Relaxed structures from a DFT study of Cu(acac)2 adsorbed on Al-terminated θ-CuAl2(001) precovered with 2.7 CH3CH(CH2)CH3 per nm²

They can include metastable forms and reference structures, such as a clean host or a free molecule. Learned potentials proposed many of the starting structures, and made any amorphous part.

A slab (Al80C30Cu31H59O4), relaxed in rev-vdW-DF2 with the first 60 atoms held:
204
Lattice="13.5152 0 0 0 13.5152 0 0 0 25" pbc="T T F"
Al 2.275 0.068 6
Al 5.474 0.428 6
Al 13.447 2.275 6
Al 3.131 2.635 6
Al 7.681 2.771 6
Al 10.88 3.131 6
Al 5.338 4.978 6
Al 8.537 5.338 6
Al 13.087 5.474 6
Al 2.771 5.834 6
Al 10.744 7.681 6
Al 0.428 8.041 6
Al 4.978 8.177 6
Al 8.177 8.537 6
Al 2.635 10.384 6
Al 5.834 10.744 6
Al 10.384 10.88 6
Al 0.068 11.24 6
Al 8.041 13.087 6
Al 11.24 13.447 6
Cu 0 0 7.218
Cu 9.461 1.352 7.218
Cu 5.406 2.703 7.218
Cu 1.352 4.055 7.218
Cu 10.812 5.406 7.218
Cu 6.758 6.758 7.218
Cu 2.703 8.109 7.218
Cu 12.164 9.461 7.218
Cu 8.109 10.812 7.218
Cu 4.055 12.164 7.218
Al 3.987 0.924 8.435
Al 7.186 1.284 8.435
Al 11.736 1.419 8.435
Al 1.419 1.779 8.435
Al 9.393 3.627 8.435
Al 12.591 3.987 8.435
Al 3.627 4.122 8.435
Al 6.826 4.482 8.435
Al 1.284 6.33 8.435
Al 4.482 6.69 8.435
Al 9.033 6.826 8.435
Al 12.232 7.186 8.435
Al 6.69 9.033 8.435
Al 9.889 9.393 8.435
Al 0.924 9.529 8.435
Al 4.122 9.889 8.435
Al 12.096 11.736 8.435
Al 1.779 12.096 8.435
Al 6.33 12.232 8.435
Al 9.529 12.591 8.435
Cu 0 0 9.653
Cu 9.461 1.352 9.653
Cu 5.406 2.703 9.653
Cu 1.352 4.055 9.653
Cu 10.812 5.406 9.653
Cu 6.758 6.758 9.653
Cu 2.703 8.109 9.653
Cu 12.164 9.461 9.653
Cu 8.109 10.812 9.653
Cu 4.055 12.164 9.653
Al 7.96 13.112 10.699
Al 5.454 0.443 10.809
Al 13.456 2.281 10.822
Al 7.707 2.82 10.773
Al 10.869 3.164 10.825
Al 5.366 4.963 10.799
Al 8.566 5.352 10.845
Al 2.827 5.792 10.768
Al 10.691 7.714 10.781
Al 0.449 8.047 10.836
Al 5.008 8.157 10.823
Al 5.839 10.694 10.767
Al 11.234 13.414 10.829
Al 2.265 0.094 10.853
Al 3.124 2.675 10.877
Al 13.093 5.441 10.873
Al 8.138 8.549 10.87
Al 2.581 10.386 10.886
Al 10.395 10.839 10.912
Al 0.045 11.236 10.88
Cu 9.485 1.417 12.102
Cu 5.394 2.731 12.134
Cu 6.789 6.766 12.14
Cu 2.766 8.088 12.098
Cu 12.205 9.46 12.129
Cu 8.11 10.742 12.141
Cu 4.072 12.15 12.1
Cu 1.329 3.981 12.219
Cu 10.815 5.375 12.17
Cu 0.007 13.484 12.174
Al 9.409 12.663 12.916
Al 3.855 0.976 12.987
Al 7.199 1.247 13.03
Al 11.816 1.796 12.972
Al 7.027 4.421 12.993
Al 1.293 6.33 12.989
Al 4.466 6.418 12.976
Al 9.138 7.009 13.032
Al 12.279 7.205 13.002
Al 4.398 9.804 12.972
Al 6.368 12.258 13.035
Al 1.857 12.042 13.245
Al 9.982 9.538 13.441
Al 1.342 1.78 13.505
Al 9.598 3.535 13.537
Al 1.02 9.253 13.471
Al 12.397 11.486 13.493
Al 3.566 3.884 13.55
Al 12.69 4.423 13.637
Al 6.979 8.883 13.56
O 10.643 12.161 14.113
Cu 12.921 0.212 14.488
C 10.514 10.916 14.944
O 2.195 12.504 14.964
H 2.913 7.03 15.176
O 0.922 1.596 15.341
H 5.889 2.517 15.346
H 9.281 0.796 15.404
H 7.699 6.251 15.43
H 11.188 6.809 15.415
C 11.965 10.724 15.422
C 1.282 9.278 15.5
H 3.435 9.478 15.486
H 4.976 12.853 15.538
C 9.573 3.602 15.558
C 3.436 3.838 15.568
C 12.983 4.641 15.629
C 6.811 8.883 15.58
H 0.466 4.178 15.731
H 12.156 9.677 15.685
H 8.509 11.37 15.662
H 8.506 3.756 15.812
H 2.712 4.645 15.791
H 10.064 4.566 15.781
H 0.181 6.654 15.801
H 5.784 8.507 15.763
H 6.773 9.96 15.838
H 1.007 10.314 15.757
H 2.97 2.9 15.91
H 5.294 4.888 15.922
H 4.284 11.274 15.941
H 0.523 8.632 15.977
C 2.901 12.935 15.96
H 11.153 2.227 16.119
H 12.287 3.952 16.135
C 2.657 8.988 16.115
C 9.521 11.181 16.057
C 2.99 7.502 16.169
H 8.818 8.365 16.212
C 4.251 12.339 16.203
O 12.596 12.891 16.245
C 9.286 1.236 16.413
C 5.608 2.811 16.371
C 4.721 4.056 16.38
C 13.005 5.993 16.357
C 11.645 6.689 16.415
C 12.439 11.647 16.442
C 1.37 1.318 16.543
C 10.135 2.502 16.466
C 7.585 6.637 16.458
H 4.013 7.33 16.54
C 7.777 8.15 16.524
H 8.241 1.45 16.696
H 9.47 10.302 16.715
H 9.82 12.051 16.661
C 2.41 0.42 16.807
H 5.075 1.958 16.828
H 6.57 6.37 16.797
H 2.295 6.98 16.845
H 6.534 2.979 16.944
H 11.728 7.693 16.866
H 10.93 6.112 17.024
H 9.676 0.48 17.11
H 8.307 6.106 17.099
H 4.587 12.489 17.238
C 2.76 9.57 17.534
H 13.142 1.799 17.642
H 0.794 3.125 17.553
H 2.496 10.638 17.559
C 0.703 2.037 17.67
H 2.88 0.507 17.788
C 4.406 4.441 17.832
H 1.04 5.396 17.792
C 0.037 5.85 17.785
H 13.114 10.114 17.811
C 12.745 11.148 17.828
C 10.24 2.987 17.919
H 3.792 5.351 17.888
H 3.778 9.454 17.944
H 10.884 3.876 18.004
C 7.6 8.623 17.973
H 7.736 9.711 18.066
H 2.065 9.039 18.207
H 9.242 3.26 18.303
H 3.846 3.627 18.326
H 0.106 6.829 18.29
H 6.582 8.385 18.326
H 13.464 11.805 18.336
H 5.328 4.614 18.412
H 12.89 5.209 18.392
H 11.802 11.15 18.404
H 1.111 1.733 18.641
H 10.652 2.203 18.577
H 8.314 8.126 18.65

A slab (Al80C30Cu31H59O4, net moment 1 μB), relaxed in rev-vdW-DF2 with the first 60 atoms held:
204
Lattice="13.5152 0 0 0 13.5152 0 0 0 35" pbc="T T F"
Al 2.275 0.068 6
Al 5.474 0.428 6
Al 13.447 2.275 6
Al 3.131 2.635 6
Al 7.681 2.771 6
Al 10.88 3.131 6
Al 5.338 4.978 6
Al 8.537 5.338 6
Al 13.087 5.474 6
Al 2.771 5.834 6
Al 10.744 7.681 6
Al 0.428 8.041 6
Al 4.978 8.177 6
Al 8.177 8.537 6
Al 2.635 10.384 6
Al 5.834 10.744 6
Al 10.384 10.88 6
Al 0.068 11.24 6
Al 8.041 13.087 6
Al 11.24 13.447 6
Cu 0 0 7.218
Cu 9.461 1.352 7.218
Cu 5.406 2.703 7.218
Cu 1.352 4.055 7.218
Cu 10.812 5.406 7.218
Cu 6.758 6.758 7.218
Cu 2.703 8.109 7.218
Cu 12.164 9.461 7.218
Cu 8.109 10.812 7.218
Cu 4.055 12.164 7.218
Al 3.987 0.924 8.435
Al 7.186 1.284 8.435
Al 11.736 1.419 8.435
Al 1.419 1.779 8.435
Al 9.393 3.627 8.435
Al 12.591 3.987 8.435
Al 3.627 4.122 8.435
Al 6.826 4.482 8.435
Al 1.284 6.33 8.435
Al 4.482 6.69 8.435
Al 9.033 6.826 8.435
Al 12.232 7.186 8.435
Al 6.69 9.033 8.435
Al 9.889 9.393 8.435
Al 0.924 9.529 8.435
Al 4.122 9.889 8.435
Al 12.096 11.736 8.435
Al 1.779 12.096 8.435
Al 6.33 12.232 8.435
Al 9.529 12.591 8.435
Cu 0 0 9.653
Cu 9.461 1.352 9.653
Cu 5.406 2.703 9.653
Cu 1.352 4.055 9.653
Cu 10.812 5.406 9.653
Cu 6.758 6.758 9.653
Cu 2.703 8.109 9.653
Cu 12.164 9.461 9.653
Cu 8.109 10.812 9.653
Cu 4.055 12.164 9.653
Al 5.5 0.438 10.778
Al 13.423 2.304 10.768
Al 3.121 2.615 10.837
Al 10.9 3.143 10.781
Al 5.324 5.005 10.773
Al 8.533 5.322 10.844
Al 2.799 5.851 10.768
Al 10.728 7.706 10.783
Al 0.43 8.026 10.845
Al 8.203 8.548 10.77
Al 2.622 10.412 10.784
Al 0.099 11.249 10.757
Al 8.028 13.112 10.785
Al 11.232 13.43 10.837
Al 2.261 0.032 10.891
Al 7.669 2.73 10.902
Al 13.077 5.441 10.898
Al 4.967 8.145 10.89
Al 5.833 10.733 10.851
Al 10.373 10.84 10.894
Cu 0.015 0.015 12.132
Cu 5.422 2.714 12.148
Cu 1.353 4.078 12.136
Cu 10.835 5.419 12.148
Cu 6.746 6.774 12.141
Cu 2.719 8.137 12.149
Cu 12.157 9.469 12.131
Cu 9.451 1.367 12.153
Cu 8.134 10.824 12.157
Cu 4.043 12.19 12.151
Al 11.832 1.699 12.989
Al 3.729 4.431 12.965
Al 9.121 7.122 12.985
Al 1.002 9.845 12.985
Al 12.106 11.765 13.044
Al 6.423 12.531 12.987
Al 3.945 0.982 13.051
Al 1.42 1.819 13.065
Al 9.385 3.67 13.071
Al 6.866 4.512 13.067
Al 1.303 6.367 13.08
Al 12.299 7.21 13.059
Al 6.697 9.066 13.071
Al 4.176 9.928 13.063
Al 9.596 12.613 13.062
Al 7.269 1.575 13.603
Al 12.73 4.239 13.57
Al 4.573 7.027 13.59
Al 10.001 9.672 13.59
Al 1.859 12.403 13.591
H 2.603 8.766 15.398
H 12.858 13.137 15.392
H 1.678 3.294 15.517
H 5.26 3.32 15.531
H 4.904 0.77 15.575
C 7.614 1.7 15.601
C 12.732 4.623 15.556
H 1.084 5.723 15.63
C 4.778 6.993 15.599
C 10.475 9.766 15.564
H 8.253 11.558 15.594
C 2.079 12.585 15.594
H 11.986 5.43 15.693
H 10.92 8.767 15.748
H 7.734 9.028 15.747
H 11.312 10.484 15.657
H 8.147 0.75 15.806
H 8.361 2.501 15.756
H 5.841 6.719 15.756
H 2.993 11.993 15.805
H 2.331 0.114 15.858
H 4.194 6.109 15.926
H 12.296 3.728 16.044
H 4.974 9.074 16.144
H 0.612 11.094 16.154
C 0.524 4.998 16.268
C 2.918 8.504 16.422
C 13.239 13.036 16.423
C 5.445 0.74 16.54
C 5.789 3.232 16.498
C 1.431 3.784 16.475
C 4.412 8.184 16.494
C 8.845 11.467 16.523
C 0.934 12.1 16.496
H 9.637 12.233 16.497
C 6.474 1.869 16.619
H 6.516 4.058 16.56
H 5.916 13.263 16.62
H 2.324 7.628 16.735
C 8.319 9.013 16.687
C 9.431 10.061 16.652
H 0.003 0.533 16.766
H 8.721 7.995 16.81
H 2.38 4.067 16.959
H 0.932 3.035 17.114
H 2.651 9.343 17.082
H 12.411 12.679 17.056
H 4.687 0.828 17.335
H 5.043 3.379 17.295
H 8.174 11.702 17.365
H 13.207 6.638 17.45
H 7.615 9.208 17.512
H 6.927 1.823 17.63
C 0.247 5.7 17.603
H 9.952 10.014 17.63
H 5.883 7.661 18.031
C 4.816 7.916 17.951
H 2.268 11.308 18.044
C 1.396 11.973 17.954
H 1.18 5.937 18.141
H 13.151 5.052 18.252
H 1.692 12.961 18.345
H 4.238 7.067 18.354
H 4.62 8.791 18.591
H 0.595 11.578 18.599
H 12.933 4.089 20.526
H 8.135 8.001 20.585
H 7.194 6.701 21.327
H 12.126 2.823 21.459
C 12.947 3.554 21.486
C 7.603 7.706 21.502
H 0.386 3.025 21.596
H 6.782 8.408 21.686
O 11.614 5.201 22.503
O 9.542 6.824 22.502
C 12.7 4.533 22.606
C 8.583 7.656 22.65
H 1.009 4.03 23.612
C 0.117 4.653 23.648
Cu 10.986 6.533 23.747
C 8.391 8.484 23.767
H 7.525 9.143 23.773
C 13.479 5.522 24.739
O 12.489 6.308 24.93
C 9.252 8.517 24.875
O 10.31 7.813 25.015
H 1.86 4.895 25.604
C 1.026 5.574 25.81
H 1.403 6.603 25.894
H 8.028 10.009 25.881
C 8.958 9.449 26.025
H 9.793 10.154 26.141
H 0.576 5.316 26.779
H 8.897 8.868 26.956

A slab (Al80C20Cu30H45), relaxed in rev-vdW-DF2 with the first 60 atoms held:
175
Lattice="13.5152 0 0 0 13.5152 0 0 0 25" pbc="T T F"
Al 2.275 0.068 6
Al 5.474 0.428 6
Al 13.447 2.275 6
Al 3.131 2.635 6
Al 7.681 2.771 6
Al 10.88 3.131 6
Al 5.338 4.978 6
Al 8.537 5.338 6
Al 13.087 5.474 6
Al 2.771 5.834 6
Al 10.744 7.681 6
Al 0.428 8.041 6
Al 4.978 8.177 6
Al 8.177 8.537 6
Al 2.635 10.384 6
Al 5.834 10.744 6
Al 10.384 10.88 6
Al 0.068 11.24 6
Al 8.041 13.087 6
Al 11.24 13.447 6
Cu 0 0 7.218
Cu 9.461 1.352 7.218
Cu 5.406 2.703 7.218
Cu 1.352 4.055 7.218
Cu 10.812 5.406 7.218
Cu 6.758 6.758 7.218
Cu 2.703 8.109 7.218
Cu 12.164 9.461 7.218
Cu 8.109 10.812 7.218
Cu 4.055 12.164 7.218
Al 3.987 0.924 8.435
Al 7.186 1.284 8.435
Al 11.736 1.419 8.435
Al 1.419 1.779 8.435
Al 9.393 3.627 8.435
Al 12.591 3.987 8.435
Al 3.627 4.122 8.435
Al 6.826 4.482 8.435
Al 1.284 6.33 8.435
Al 4.482 6.69 8.435
Al 9.033 6.826 8.435
Al 12.232 7.186 8.435
Al 6.69 9.033 8.435
Al 9.889 9.393 8.435
Al 0.924 9.529 8.435
Al 4.122 9.889 8.435
Al 12.096 11.736 8.435
Al 1.779 12.096 8.435
Al 6.33 12.232 8.435
Al 9.529 12.591 8.435
Cu 0 0 9.653
Cu 9.461 1.352 9.653
Cu 5.406 2.703 9.653
Cu 1.352 4.055 9.653
Cu 10.812 5.406 9.653
Cu 6.758 6.758 9.653
Cu 2.703 8.109 9.653
Cu 12.164 9.461 9.653
Cu 8.109 10.812 9.653
Cu 4.055 12.164 9.653
Al 2.29 0.112 10.808
Al 5.496 0.421 10.801
Al 13.388 2.321 10.764
Al 7.705 2.785 10.799
Al 5.342 4.965 10.831
Al 8.543 5.304 10.781
Al 2.818 5.813 10.766
Al 10.68 7.681 10.784
Al 0.446 8.036 10.85
Al 4.992 8.165 10.826
Al 2.631 10.367 10.839
Al 5.838 10.704 10.786
Al 10.399 10.897 10.804
Al 0.103 11.211 10.783
Al 8.033 13.083 10.82
Al 11.245 13.454 10.837
Al 3.149 2.684 10.887
Al 10.832 3.149 10.872
Al 13.088 5.451 10.87
Al 8.114 8.541 10.888
Cu 13.513 0.006 12.108
Cu 9.48 1.356 12.14
Cu 5.395 2.725 12.149
Cu 1.358 4.055 12.131
Cu 6.741 6.756 12.145
Cu 2.723 8.143 12.132
Cu 12.196 9.451 12.129
Cu 8.1 10.777 12.147
Cu 4.044 12.141 12.118
Cu 10.832 5.325 12.191
Al 11.864 1.667 12.995
Al 7.061 4.407 12.995
Al 1.327 6.337 13.04
Al 4.416 6.478 13.01
Al 12.295 7.16 13.005
Al 9.895 9.284 13.035
Al 4.394 9.805 13.01
Al 1.702 11.907 12.986
Al 3.938 0.903 13.067
Al 7.179 1.229 13.051
Al 1.431 1.764 13.052
Al 9.04 6.767 13.065
Al 12.102 11.731 13.087
Al 6.326 12.246 13.086
Al 9.608 12.547 13.057
Al 3.541 3.892 13.512
Al 0.859 9.275 13.487
Al 9.626 3.459 13.574
Al 12.752 4.277 13.585
Al 6.968 8.898 13.56
H 9.058 0.682 15.265
H 5.69 2.246 15.462
C 3.452 3.9 15.526
H 7.918 6.386 15.494
H 11.559 6.635 15.52
H 3.05 7.702 15.478
C 0.834 9.368 15.501
H 2.836 10.217 15.496
C 9.614 3.395 15.597
H 0.521 3.702 15.644
C 13.118 4.318 15.572
H 5.452 4.74 15.649
C 7.118 9.055 15.566
H 2.799 4.771 15.728
H 0.165 10.228 15.698
H 7.17 10.154 15.706
H 0.537 6.251 15.81
H 2.922 3.016 15.925
H 8.555 3.562 15.877
H 10.14 4.319 15.897
H 0.341 8.488 15.947
H 9.196 8.525 15.861
H 11.139 1.898 15.97
H 6.131 8.75 15.966
H 12.326 3.721 16.055
C 2.2 9.6 16.171
C 9.23 0.983 16.312
C 4.794 4.079 16.257
C 10.157 2.197 16.394
C 5.511 2.74 16.432
C 13.322 5.62 16.361
C 2.93 8.277 16.412
C 8.226 8.372 16.38
C 12.023 6.416 16.501
C 7.982 6.867 16.488
H 9.651 0.117 16.846
H 8.247 1.212 16.756
H 3.933 8.442 16.838
H 6.485 2.87 16.93
H 4.903 2.056 17.049
H 7.022 6.671 16.997
H 12.185 7.376 17.017
H 11.282 5.843 17.083
H 8.78 6.361 17.053
H 2.361 7.65 17.12
H 1.588 11.359 17.312
H 4.148 5.756 17.504
C 2.061 10.38 17.483
C 4.608 4.762 17.618
H 1.358 4.812 17.676
C 0.397 5.343 17.75
H 8.573 10.068 17.713
C 8.355 8.991 17.777
C 10.378 2.571 17.866
H 11.083 3.41 17.968
H 3.042 10.55 17.955
H 5.571 4.887 18.139
H 1.431 9.822 18.196
H 9.424 2.878 18.327
H 3.95 4.158 18.264
H 13.226 4.715 18.341
H 0.563 6.278 18.31
H 7.416 8.871 18.342
H 10.775 1.721 18.443
H 9.162 8.512 18.354
